Relaxed crystal structures

CuMn5S8 (F-43m), relaxed in r2SCAN:
{"group": "F-43m", "cell": {"a": 10.024}, "sites": [["Cu", "4a", 0, 0, 0], ["Mn", "4c", 0.25, 0.25, 0.25], ["Mn", "16e", 0.6257, 0.6257, 0.6257], ["S", "16e", 0.3845, 0.3845, 0.3845], ["S", "16e", 0.8681, 0.8681, 0.8681]]}

Cu3Mn3S8 (R-3m), relaxed in r2SCAN:
{"group": "R-3m", "cell": {"a": 6.929, "c": 17.046}, "sites": [["Cu", "3a", 0, 0, 0], ["Cu", "6c", 0, 0, 0.3789], ["Mn", "9d", 0.5, 0, 0.5], ["S", "6c", 0, 0, 0.2442], ["S", "18h", 0.156, 0.844, 0.0879]]}
